Relaxed structures from a DFT study of one H2 molecule in densified amorphous SiO2

They can include metastable forms, forms that only their symmetry keeps from distorting, and reference structures, such as a clean host or a free molecule. Many lattices were held, and may come from another functional. Learned potentials proposed many of the starting structures, and made any amorphous part.

A cell of the film with one added H2 (2 H, 80 O and 40 Si atoms), relaxed in r2SCAN+rVV10:
122
Lattice="11.6422 0.1301 0.0149 0.13 11.452 -0.1312 0.0149 -0.1336 11.8548" pbc="T T T"
O 8.395 1.815 0.007
Si 2.762 4.291 -0.013
O 10.116 4.644 -0.034
Si 9.212 5.988 0.12
O 0.268 7.154 0.165
Si 2.806 1.475 0.297
Si 11.323 3.612 0.287
O 7.646 5.662 0.338
O 10.284 11.39 0.468
O 4.059 0.504 0.596
O 3.143 5.699 0.703
Si 5.683 11.433 0.748
O 3.231 2.964 0.811
Si 6.716 4.495 0.996
Si 3.623 7.231 0.954
O 1.522 0.966 1.122
O 5.233 7.368 1.095
Si 6.341 8.537 1.301
Si 7.845 1.88 1.527
O 9.696 6.788 1.454
O 5.638 10.002 1.543
O 6.452 1.066 1.675
Si 11.285 7.052 1.673
O 7.679 3.451 1.782
O 11.235 3.293 1.878
Si 10.107 11.482 2.064
O 5.727 4.87 2.237
O 0.313 5.606 2.303
O 2.981 7.827 2.32
O 2.326 10.358 2.411
Si 1.344 0.258 2.545
O 9.009 1.308 2.493
O 7.238 8.099 2.572
O 11.569 11.529 2.722
O 11.508 8.2 2.771
O 9.389 10.219 2.759
Si 11.402 4.413 3.052
Si 2.797 9.104 3.305
O 1.835 1.286 3.694
Si 5.905 4.37 3.786
O 10.011 4.646 3.829
O 5.787 2.763 4.045
O 0.967 3.809 4.002
Si 7.633 7.946 4.137
O 4.154 9.558 4.06
O 7.367 4.767 4.326
O 8.832 6.883 4.395
Si 0.165 8.231 4.354
O 1.685 8.782 4.439
Si 9.394 10.175 4.393
O 11.015 2.082 4.58
Si 0.955 2.313 4.588
O 4.71 5.073 4.603
Si 8.835 5.288 4.725
O 8.073 9.36 4.782
O 5.42 0.277 4.904
O 10.725 9.421 4.925
O 6.389 7.503 5.041
O 9.156 0.224 5.109
Si 5.457 1.846 5.333
O 0.1 6.87 5.256
Si 4.55 10.55 5.279
O 2.316 5.494 5.619
Si 10.216 1.276 5.716
Si 3.881 5.711 5.813
O 4.042 7.329 5.906
O 3.232 11.286 5.897
O 4.024 2.271 5.95
O 1.529 2.189 6.076
O 9.052 4.913 6.296
Si 5.474 7.99 6.272
Si 1.062 6.168 6.372
O 5.304 9.598 6.377
O 11.364 0.447 6.484
Si 2.837 1.363 6.552
O 6.452 2.073 6.573
O 9.483 2.323 6.68
O 0.356 4.945 7.145
O 4.432 5.157 7.25
Si 9.136 3.728 7.408
O 1.533 7.239 7.49
O 0.621 9.647 7.593
O 5.977 7.272 7.658
Si 11.386 11.108 7.745
O 9.793 10.677 7.8
O 2.728 1.284 8.147
Si 6.777 2.187 8.152
O 7.777 3.456 8.232
Si 5.083 6.112 8.401
O 7.431 0.753 8.524
Si 1.237 8.474 8.484
O 10.186 4.05 8.585
Si 0.094 4.356 8.629
Si 8.623 11.084 8.856
O 0.323 0.479 8.992
O 0.994 3.071 9.002
Si 1.54 1.554 9.214
O 5.567 2.556 9.195
O 2.596 9.016 9.193
O 3.941 6.84 9.279
O 5.863 5.161 9.443
O 7.783 9.781 9.374
O 0.117 8.082 9.602
O 0.298 5.521 9.736
Si 3.776 8.267 10.012
O 5.202 9.044 9.975
O 9.485 0.286 10.06
Si 5.242 3.835 10.161
O 3.636 4.051 10.436
Si 11.325 6.947 10.513
Si 6.65 9.561 10.516
O 2.302 1.365 10.626
O 9.699 6.763 10.693
O 6.416 11.028 11.173
O 10.995 2.11 11.333
Si 9.807 1.006 11.418
O 3.248 8.021 11.526
H 0.823 10.105 11.522
O 5.937 3.673 11.624
O 1.156 3.949 11.724
O 7.156 8.569 11.729
H 1.343 9.612 11.723

A cell of the film with one added H2 (2 H, 80 O and 40 Si atoms), relaxed in r2SCAN+rVV10:
122
Lattice="11.6422 0.1301 0.0149 0.13 11.452 -0.1312 0.0149 -0.1336 11.8548" pbc="T T T"
O 8.426 1.74 0.002
Si 2.746 4.282 -0.009
Si 9.204 5.989 0.114
O 0.252 7.196 0.166
Si 2.782 1.461 0.289
Si 11.309 3.611 0.265
O 7.639 5.66 0.339
O 10.378 11.38 0.525
O 4.053 0.514 0.587
O 3.141 5.684 0.71
Si 5.675 11.434 0.739
O 3.183 2.95 0.824
Si 6.724 4.481 0.997
Si 3.614 7.22 0.958
O 1.5 0.899 1.088
O 5.226 7.368 1.094
Si 6.331 8.541 1.296
Si 7.862 1.854 1.513
O 9.69 6.778 1.453
O 5.621 10.004 1.533
O 6.456 1.06 1.663
O 7.707 3.43 1.747
Si 11.275 7.064 1.671
O 11.228 3.298 1.858
Si 10.131 11.477 2.107
O 5.743 4.839 2.249
O 0.32 5.615 2.276
O 2.972 7.805 2.329
O 2.32 10.335 2.402
Si 1.346 0.24 2.54
O 9.014 1.296 2.501
O 7.228 8.119 2.572
O 11.488 8.202 2.783
O 9.397 10.214 2.786
O 11.583 11.519 2.789
Si 11.41 4.423 3.027
Si 2.787 9.087 3.305
O 1.857 1.303 3.651
Si 5.924 4.356 3.802
O 10.023 4.663 3.81
O 0.983 3.819 3.964
O 5.84 2.75 4.082
Si 7.632 7.962 4.133
O 4.142 9.548 4.058
O 7.385 4.78 4.324
O 8.843 6.906 4.368
Si 0.153 8.231 4.363
O 1.674 8.779 4.442
Si 9.392 10.181 4.42
O 11.031 2.099 4.566
Si 0.973 2.324 4.552
O 4.715 5.045 4.612
Si 8.853 5.314 4.706
O 8.064 9.372 4.798
O 5.415 0.259 4.886
O 6.401 7.491 5.042
O 10.718 9.417 4.953
O 9.168 0.239 5.117
O 0.098 6.865 5.255
Si 4.542 10.542 5.271
Si 5.483 1.817 5.352
O 2.314 5.487 5.633
Si 10.228 1.303 5.708
Si 3.882 5.692 5.816
O 4.046 7.31 5.893
O 3.233 11.291 5.896
O 1.555 2.208 6.034
O 4.057 2.267 5.966
O 9.083 4.959 6.279
Si 5.473 7.976 6.264
Si 1.06 6.175 6.378
O 5.3 9.582 6.361
O 11.375 0.478 6.482
Si 2.844 1.375 6.541
O 6.473 1.965 6.607
O 9.493 2.363 6.658
O 0.349 4.958 7.152
O 4.433 5.147 7.257
Si 9.134 3.768 7.383
O 1.52 7.258 7.491
O 0.621 9.672 7.594
O 5.966 7.269 7.66
Si 11.382 11.13 7.737
O 9.786 10.71 7.781
O 2.692 1.321 8.131
Si 6.803 2.203 8.169
O 7.745 3.52 8.162
H 5.215 11.075 8.272
Si 5.069 6.114 8.406
Si 1.227 8.494 8.486
O 7.546 0.846 8.635
O 10.162 4.077 8.585
Si 0.072 4.381 8.637
H 4.689 0.151 8.748
Si 8.651 11.078 8.889
O 0.302 0.505 8.99
O 0.967 3.095 9.015
Si 1.516 1.579 9.211
O 5.582 2.576 9.198
O 2.585 9.028 9.208
O 3.908 6.839 9.264
O 7.747 9.79 9.341
O 5.845 5.181 9.468
O 11.746 8.246 9.623
O 0.281 5.553 9.736
Si 3.755 8.256 10.021
O 5.195 9.006 9.995
O 9.553 0.116 10.139
Si 5.237 3.842 10.171
O 3.63 4.037 10.446
Si 11.309 6.979 10.516
Si 6.639 9.556 10.509
O 2.294 1.372 10.613
O 9.685 6.781 10.697
O 6.399 11.023 11.162
O 10.996 2.099 11.317
Si 9.856 0.946 11.441
O 3.224 8.004 11.532
O 5.931 3.666 11.631
O 1.14 3.959 11.707
O 7.158 8.576 11.728
O 10.117 4.508 11.795

A cell of the film with one added H2 (2 H, 80 O and 40 Si atoms), relaxed in r2SCAN+rVV10:
122
Lattice="11.6422 0.1301 0.0149 0.13 11.452 -0.1312 0.0149 -0.1336 11.8548" pbc="T T T"
O 8.446 1.771 0.022
Si 2.746 4.293 -0.015
O 10.091 4.62 -0.02
Si 9.189 5.964 0.11
O 0.243 7.156 0.138
Si 2.792 1.472 0.302
Si 11.323 3.613 0.266
O 7.622 5.65 0.338
O 4.067 0.533 0.607
O 10.468 11.494 0.556
O 3.129 5.699 0.699
Si 5.685 11.44 0.749
O 3.187 2.967 0.824
Si 6.705 4.476 1
Si 3.601 7.232 0.951
O 1.515 0.915 1.111
O 5.21 7.363 1.107
Si 6.315 8.536 1.289
O 9.675 6.787 1.429
Si 7.873 1.866 1.532
O 5.624 10.006 1.536
Si 11.264 7.053 1.647
O 6.48 1.051 1.676
O 7.689 3.438 1.765
O 11.259 3.272 1.857
Si 10.166 11.529 2.128
O 5.72 4.835 2.248
O 0.299 5.601 2.26
O 2.956 7.82 2.319
O 2.344 10.362 2.431
O 9.027 1.329 2.529
Si 1.367 0.266 2.569
O 7.227 8.109 2.553
O 11.494 8.191 2.757
O 9.424 10.241 2.754
O 11.608 11.538 2.836
Si 11.406 4.41 3.023
Si 2.791 9.091 3.311
O 1.877 1.336 3.672
Si 5.916 4.355 3.802
O 10.007 4.647 3.787
O 0.973 3.836 3.984
O 5.83 2.75 4.086
Si 7.631 7.958 4.117
O 4.152 9.527 4.07
O 7.377 4.78 4.318
Si 0.154 8.214 4.341
O 8.839 6.899 4.358
O 1.671 8.771 4.436
Si 9.404 10.177 4.387
O 11.041 2.112 4.589
Si 0.982 2.342 4.579
O 4.72 5.053 4.621
Si 8.849 5.306 4.694
O 8.069 9.377 4.754
O 5.415 0.256 4.881
O 10.716 9.397 4.93
O 6.404 7.509 5.043
O 9.186 0.227 5.103
O 0.097 6.845 5.229
Si 4.547 10.536 5.274
Si 5.483 1.812 5.354
O 2.325 5.49 5.626
Si 10.23 1.295 5.711
Si 3.89 5.702 5.825
O 4.055 7.319 5.909
O 3.232 11.285 5.885
O 4.062 2.258 5.982
O 1.564 2.212 6.063
O 9.087 4.945 6.266
Si 5.483 7.988 6.275
Si 1.057 6.16 6.358
O 5.304 9.595 6.381
O 11.376 0.48 6.496
Si 2.85 1.361 6.553
O 6.477 1.955 6.607
O 9.464 2.343 6.649
O 0.352 4.935 7.127
O 4.438 5.155 7.266
Si 9.132 3.754 7.372
O 1.505 7.245 7.473
O 0.59 9.655 7.587
O 5.982 7.272 7.664
Si 11.377 11.127 7.747
O 9.777 10.732 7.8
O 2.717 1.266 8.145
Si 6.799 2.206 8.17
O 7.745 3.52 8.161
Si 5.079 6.122 8.412
Si 1.198 8.474 8.473
O 10.178 4.039 8.564
Si 0.087 4.348 8.612
O 7.521 0.844 8.657
Si 8.639 11.084 8.908
O 0.312 0.485 9.005
O 0.996 3.071 8.986
Si 1.535 1.555 9.215
O 5.571 2.58 9.188
O 2.546 9.017 9.201
O 3.924 6.856 9.267
O 7.734 9.792 9.341
O 5.849 5.183 9.474
O 11.714 8.208 9.598
O 0.287 5.519 9.712
Si 3.739 8.278 10.008
O 5.153 9.076 9.954
O 9.533 0.111 10.175
Si 5.233 3.843 10.168
O 3.627 4.046 10.44
Si 11.293 6.935 10.491
Si 6.609 9.571 10.493
O 2.299 1.369 10.627
O 9.671 6.7 10.657
O 6.403 11.033 11.167
O 11.01 2.134 11.266
Si 9.873 0.989 11.438
O 3.229 8.026 11.527
O 5.921 3.654 11.63
H 9.499 8.869 11.633
H 10.057 9.36 11.628
O 1.143 3.971 11.699
O 7.099 8.557 11.696

A cell of the film with one added H2 (2 H, 80 O and 40 Si atoms), relaxed in r2SCAN+rVV10:
122
Lattice="11.6422 0.1301 0.0149 0.13 11.452 -0.1312 0.0149 -0.1336 11.8548" pbc="T T T"
O 7.147 8.722 -0.088
O 8.408 1.825 0.04
Si 2.757 4.308 0.023
O 10.113 4.669 -0.006
Si 9.213 6.015 0.155
O 0.27 7.189 0.208
Si 2.803 1.486 0.319
Si 11.321 3.638 0.313
O 7.646 5.685 0.372
O 10.31 11.404 0.5
O 4.07 0.535 0.618
O 3.144 5.716 0.737
Si 5.691 11.456 0.779
O 3.204 2.977 0.854
Si 6.722 4.514 1.031
Si 3.619 7.25 0.99
O 1.52 0.93 1.118
O 5.23 7.391 1.125
Si 6.339 8.558 1.336
O 9.697 6.807 1.494
Si 7.856 1.898 1.558
O 5.639 10.026 1.574
O 6.462 1.086 1.708
Si 11.285 7.077 1.712
O 7.689 3.47 1.811
O 11.24 3.316 1.904
Si 10.116 11.496 2.095
O 5.732 4.887 2.272
O 0.316 5.63 2.336
O 2.983 7.831 2.366
O 2.327 10.36 2.436
O 9.021 1.325 2.521
Si 1.347 0.261 2.562
O 7.23 8.12 2.611
O 11.506 8.224 2.811
O 9.39 10.237 2.791
O 11.575 11.536 2.759
Si 11.407 4.434 3.081
Si 2.8 9.114 3.341
O 1.841 1.31 3.692
Si 5.908 4.39 3.822
O 10.015 4.664 3.86
O 0.973 3.828 4.026
O 5.796 2.782 4.079
O 4.158 9.575 4.092
Si 7.635 7.967 4.174
O 7.371 4.789 4.358
O 8.837 6.903 4.422
Si 0.166 8.256 4.393
Si 9.394 10.198 4.426
O 1.686 8.806 4.478
O 11.022 2.096 4.599
Si 0.961 2.327 4.6
O 4.713 5.09 4.643
Si 8.839 5.309 4.753
O 8.075 9.383 4.816
O 5.425 0.295 4.933
O 10.725 9.447 4.962
O 9.156 0.248 5.138
O 6.4 7.519 5.088
O 0.104 6.895 5.29
Si 4.555 10.568 5.309
Si 5.463 1.864 5.365
Si 10.221 1.298 5.741
O 2.317 5.52 5.659
Si 3.883 5.734 5.85
O 4.048 7.351 5.939
O 3.237 11.305 5.925
O 4.03 2.29 5.978
O 1.534 2.2 6.087
O 9.057 4.933 6.325
Si 5.478 8.011 6.312
Si 1.062 6.198 6.41
O 5.31 9.619 6.41
O 11.365 0.465 6.51
Si 2.84 1.382 6.576
O 6.455 2.086 6.608
O 9.495 2.348 6.708
O 0.353 4.974 7.178
O 4.429 5.183 7.291
Si 9.141 3.749 7.438
O 1.53 7.267 7.534
H 9.567 7.255 7.473
H 9.588 7.991 7.603
O 0.622 9.675 7.633
O 5.973 7.296 7.702
O 9.793 10.7 7.83
Si 11.386 11.135 7.775
O 2.725 1.313 8.17
Si 6.78 2.207 8.186
O 7.781 3.476 8.259
Si 5.078 6.137 8.444
Si 1.241 8.505 8.527
O 7.436 0.776 8.564
O 10.184 4.08 8.619
Si 0.092 4.39 8.664
Si 8.626 11.103 8.893
O 0.32 0.514 9.018
O 0.995 3.105 9.033
Si 1.539 1.587 9.239
O 5.572 2.578 9.23
O 2.603 9.05 9.232
O 3.937 6.864 9.325
O 7.785 9.798 9.406
O 5.859 5.183 9.483
O 0.136 8.13 9.666
O 0.294 5.561 9.766
O 5.204 9.063 10.021
O 9.493 0.295 10.096
Si 3.773 8.292 10.058
Si 5.244 3.854 10.199
O 3.639 4.063 10.477
O 2.308 1.394 10.647
Si 11.328 6.985 10.555
Si 6.656 9.579 10.553
O 9.702 6.799 10.735
O 6.428 11.048 11.207
O 11 2.132 11.36
Si 9.822 1.018 11.451
O 3.237 8.047 11.57
O 5.941 3.689 11.66
O 1.151 3.981 11.748

A cell of the film with one added H2 (2 H, 80 O and 40 Si atoms), relaxed in r2SCAN+rVV10:
122
Lattice="11.6422 0.1301 0.0149 0.13 11.452 -0.1312 0.0149 -0.1336 11.8548" pbc="T T T"
H 9.435 8.978 -0.08
Si 9.185 5.957 0.072
O 0.237 7.159 0.1
Si 11.318 3.608 0.223
Si 2.789 1.469 0.267
O 7.617 5.643 0.3
O 10.49 11.492 0.532
O 4.066 0.532 0.571
O 3.126 5.696 0.66
Si 5.683 11.436 0.711
O 3.182 2.965 0.789
Si 3.598 7.228 0.916
Si 6.704 4.465 0.962
O 1.513 0.911 1.077
O 5.207 7.356 1.08
Si 6.31 8.533 1.252
O 9.672 6.772 1.396
Si 7.877 1.856 1.493
O 5.619 10.002 1.498
O 6.481 1.045 1.638
Si 11.26 7.05 1.609
O 7.694 3.429 1.719
O 11.254 3.271 1.815
Si 10.173 11.527 2.1
O 5.719 4.818 2.213
O 0.302 5.599 2.216
O 2.95 7.816 2.282
O 2.344 10.359 2.395
Si 1.369 0.263 2.537
O 9.029 1.324 2.494
O 7.227 8.11 2.515
O 11.486 8.186 2.722
O 9.428 10.239 2.723
O 11.612 11.537 2.815
Si 11.408 4.409 2.981
Si 2.787 9.086 3.275
O 1.883 1.335 3.636
O 10.012 4.65 3.749
Si 5.92 4.347 3.768
O 0.979 3.835 3.937
O 4.147 9.521 4.036
O 5.848 2.743 4.063
Si 7.63 7.96 4.08
O 7.381 4.785 4.274
O 8.84 6.903 4.319
Si 0.149 8.209 4.305
O 1.666 8.767 4.399
Si 9.405 10.176 4.356
Si 0.988 2.345 4.54
O 11.046 2.116 4.553
O 4.72 5.041 4.586
Si 8.852 5.31 4.654
O 8.065 9.38 4.717
O 5.411 0.248 4.841
O 10.713 9.392 4.9
O 6.404 7.508 5.006
O 9.191 0.228 5.069
O 0.096 6.838 5.191
Si 4.543 10.531 5.238
Si 5.491 1.799 5.324
O 2.324 5.483 5.593
Si 10.234 1.299 5.674
Si 3.89 5.693 5.788
O 4.055 7.31 5.869
O 3.231 11.285 5.85
O 1.572 2.22 6.022
O 4.072 2.254 5.951
O 9.086 4.949 6.226
Si 5.481 7.982 6.237
Si 1.054 6.156 6.322
O 5.298 9.589 6.346
O 11.38 0.485 6.461
Si 2.853 1.363 6.517
O 6.482 1.918 6.582
O 9.465 2.347 6.609
O 0.347 4.931 7.09
O 4.436 5.148 7.231
Si 9.128 3.757 7.331
O 1.498 7.243 7.437
O 0.588 9.655 7.549
O 5.98 7.266 7.627
Si 11.378 11.13 7.71
O 9.777 10.741 7.762
O 2.715 1.27 8.109
Si 6.803 2.2 8.14
O 7.736 3.524 8.111
Si 5.077 6.117 8.376
Si 1.191 8.472 8.436
O 10.169 4.041 8.528
Si 0.08 4.348 8.576
O 7.541 0.856 8.65
Si 8.646 11.079 8.882
O 0.311 0.485 8.97
O 0.989 3.071 8.951
Si 1.532 1.556 9.18
O 5.571 2.575 9.152
O 3.921 6.851 9.23
O 2.539 9.01 9.167
O 7.731 9.789 9.302
O 5.846 5.178 9.439
O 11.702 8.21 9.559
O 0.28 5.521 9.675
O 5.148 9.075 9.909
Si 3.736 8.274 9.97
Si 5.23 3.837 10.131
O 9.547 0.069 10.158
O 3.624 4.04 10.403
Si 11.285 6.936 10.454
Si 6.603 9.567 10.452
O 2.296 1.369 10.592
O 9.664 6.704 10.624
O 6.398 11.028 11.129
O 11.008 2.127 11.225
Si 9.883 0.971 11.406
O 3.233 8.024 11.491
O 5.918 3.645 11.593
O 1.139 3.967 11.659
O 7.087 8.549 11.655
H 10.025 9.312 11.718
O 8.466 1.615 11.839
Si 2.757 4.156 11.802
O 10.102 4.481 11.787

A cell of the film with one added H2 (2 H, 80 O and 40 Si atoms), relaxed in r2SCAN+rVV10:
122
Lattice="11.6234 0.0906 0.259 0.0904 11.5433 0.0613 0.2577 0.0602 11.6599" pbc="T T T"
Si 0.66 8.554 0.166
O 5.478 3.912 0.697
O 4.155 6.889 0.784
O 8.392 1.24 1.132
O 1.087 3.204 1.076
O 9.684 5.803 1.057
Si 3.609 0.425 1.304
O 6.875 9.197 1.28
O 0.507 7.593 1.448
O 4.85 1.462 1.474
Si 4.891 3.026 1.924
O 4.073 10.523 1.947
O 2.322 1.049 2.072
O 9.652 3.332 2.221
Si 1.945 2.611 2.316
O 3.364 3.423 2.336
Si 9.303 4.924 2.365
Si 4.171 6.812 2.416
Si 9.133 1.821 2.451
O 9.107 9.825 2.536
O 7.715 5.078 2.584
O 10.302 0.698 2.743
Si 7.476 9.658 2.711
O 2.627 6.429 2.767
Si 1.391 7.483 2.806
O 1.993 8.98 2.901
O 5.26 5.831 3.073
O 4.462 8.271 3.087
Si 3.48 9.559 3.081
O 5.826 3.329 3.214
O 6.908 11.062 3.375
Si 6.441 4.809 3.529
Si 10.029 10.787 3.476
O 10.096 5.513 3.632
O 8.09 1.79 3.719
O 1.101 2.707 3.683
O 7.087 8.511 3.791
O 0.485 7 4.021
O 11.308 10.081 4.127
Si 7.635 0.402 4.45
O 3.366 10.463 4.397
Si 10.788 6.368 4.806
O 9.089 11.115 4.757
H 2.595 5.039 4.934
O 0.815 0.395 5.011
O 6.97 4.947 5.047
Si 0.881 2.001 5.13
O 9.828 7.554 5.349
Si 6.482 8.651 5.281
Si 0.257 10.48 5.313
H 2.339 5.218 5.609
O 5.514 9.902 5.57
Si 4.174 10.773 5.741
O 4.298 0.815 5.794
O 5.731 7.299 5.75
O 1.21 9.286 5.812
O 7.003 0.508 5.918
O 11.126 5.361 6.025
O 2.125 2.346 6.083
O 11.169 2.697 6.068
O 7.739 8.874 6.267
O 3.286 7.838 6.356
O 4.494 3.314 6.468
O 8.94 3.933 6.522
Si 7.678 4.946 6.508
Si 3.582 1.99 6.639
Si 8.895 7.814 6.643
Si 10.545 4.025 6.744
O 10.816 10.745 6.76
Si 2.329 9.002 6.914
O 8.243 6.386 7.03
Si 4.679 7.31 6.985
O 3.268 10.328 7.021
O 4.339 5.822 7.439
Si 7.13 0.189 7.51
Si 4.963 4.362 7.606
O 6.563 4.5 7.57
O 9.682 8.573 7.835
Si 9.969 10.178 7.997
O 8.627 11.084 8.039
O 6.885 1.674 8.13
O 3.436 1.529 8.198
O 5.262 8.236 8.187
O 6.062 10.758 8.181
O 10.918 4.118 8.319
O 1.727 8.533 8.33
O 0.92 6.002 8.654
O 4.363 3.796 8.99
Si 5.508 9.548 9.121
Si 1.644 7.275 9.345
O 10.83 10.305 9.344
Si 3.896 2.337 9.524
Si 11.397 5.091 9.522
Si 6.75 2.048 9.7
O 4.065 9.965 9.734
O 3.14 7.034 9.947
O 6.983 3.595 10.046
O 1.492 11.077 10.04
O 10.092 5.865 10.114
O 5.233 1.665 10.169
O 6.597 9.207 10.301
O 7.922 1.22 10.38
O 0.511 4.147 10.43
O 5.326 5.686 10.455
O 2.685 2.596 10.555
O 0.653 7.656 10.555
Si 11.529 10.935 10.647
Si 2.885 10.496 10.699
O 10.53 0.685 11.003
Si 6.445 4.698 11.084
Si 3.919 6.176 11.09
Si 1.834 3.779 11.278
O 8.766 7.902 11.276
O 3.448 0.183 11.443
Si 8.944 0.544 11.393
O 7.741 5.558 11.433
Si 9.156 6.322 11.362
Si 7.776 9.188 11.434
O 8.69 10.515 11.36
O 2.85 5.023 11.486
O 2.412 9.272 11.678
O 11.494 9.935 11.951

A cell of the film with one added H2 (2 H, 80 O and 40 Si atoms), relaxed in r2SCAN+rVV10:
122
Lattice="11.6234 0.0906 0.259 0.0904 11.5433 0.0613 0.2577 0.0602 11.6599" pbc="T T T"
Si 0.666 8.548 0.172
O 5.475 3.919 0.704
O 4.16 6.887 0.791
O 9.69 5.784 1.042
O 8.384 1.221 1.144
O 1.087 3.201 1.057
Si 3.602 0.43 1.311
O 6.869 9.191 1.29
O 4.844 1.468 1.474
O 0.522 7.58 1.45
Si 4.885 3.031 1.928
O 4.073 10.529 1.951
O 2.318 1.053 2.084
O 9.656 3.319 2.228
Si 1.935 2.618 2.309
O 3.356 3.426 2.337
Si 9.309 4.914 2.357
Si 4.18 6.812 2.424
Si 9.13 1.811 2.457
O 9.11 9.816 2.545
O 7.721 5.069 2.58
O 10.301 0.691 2.749
Si 7.478 9.652 2.717
O 2.641 6.425 2.79
Si 1.402 7.477 2.812
O 1.998 8.978 2.901
O 5.276 5.838 3.077
O 4.469 8.274 3.088
Si 3.484 9.56 3.081
O 5.822 3.332 3.218
O 6.91 11.057 3.38
Si 6.449 4.807 3.53
Si 10.03 10.781 3.483
O 10.107 5.513 3.616
O 8.089 1.785 3.726
O 1.065 2.717 3.66
O 7.09 8.505 3.798
O 0.493 7 4.026
O 11.315 10.089 4.138
O 3.365 10.459 4.399
Si 7.635 0.396 4.455
Si 10.791 6.365 4.796
O 9.09 11.109 4.764
O 0.833 0.407 5.018
O 6.981 4.948 5.047
Si 0.879 2.016 5.114
O 9.824 7.546 5.335
Si 6.484 8.653 5.286
Si 0.265 10.496 5.322
O 5.518 9.906 5.571
Si 4.179 10.78 5.738
O 4.298 0.824 5.775
O 5.733 7.303 5.757
O 1.211 9.3 5.826
O 7.004 0.504 5.923
O 2.146 2.4 6.023
O 11.135 5.354 6.01
O 11.174 2.694 6.077
O 7.742 8.875 6.271
O 3.285 7.847 6.354
O 4.513 3.328 6.45
O 8.945 3.936 6.528
Si 7.685 4.95 6.511
Si 3.586 2.012 6.604
Si 8.903 7.815 6.635
Si 10.551 4.029 6.744
O 10.824 10.771 6.767
Si 2.338 9.016 6.921
O 8.252 6.389 7.031
Si 4.675 7.315 6.986
O 3.279 10.34 7.022
O 4.332 5.824 7.426
Si 7.134 0.182 7.514
Si 4.969 4.37 7.599
O 6.569 4.513 7.576
O 9.703 8.575 7.817
Si 9.978 10.18 7.995
O 8.631 11.078 8.044
O 6.89 1.667 8.135
O 3.409 1.551 8.16
O 5.252 8.236 8.194
O 6.065 10.753 8.186
O 10.928 4.137 8.316
O 1.75 8.553 8.344
O 0.929 6.028 8.634
O 4.362 3.799 8.978
Si 5.503 9.549 9.129
Si 1.657 7.285 9.345
O 10.832 10.29 9.348
Si 3.873 2.342 9.494
Si 11.407 5.122 9.509
Si 6.72 2.018 9.705
O 4.063 9.977 9.741
O 3.149 7.032 9.953
O 1.482 11.076 10.05
O 5.194 1.647 10.144
O 6.962 3.563 10.055
O 10.107 5.908 10.094
O 6.588 9.203 10.31
O 7.856 1.162 10.409
O 0.528 4.193 10.424
O 2.663 2.6 10.524
O 5.335 5.686 10.454
O 0.664 7.654 10.558
Si 2.879 10.501 10.707
Si 11.52 10.924 10.655
H 9.307 3.346 10.793
O 10.509 0.668 11.003
Si 6.445 4.687 11.083
Si 3.93 6.175 11.094
H 9.949 3.241 11.156
Si 1.84 3.789 11.267
O 8.75 7.889 11.287
Si 8.926 0.524 11.403
O 7.755 5.533 11.408
Si 9.161 6.314 11.352
Si 7.767 9.176 11.444
O 8.698 10.49 11.374
O 3.43 0.191 11.454
O 2.874 5.014 11.492
O 2.415 9.272 11.684
O 11.494 9.924 11.959
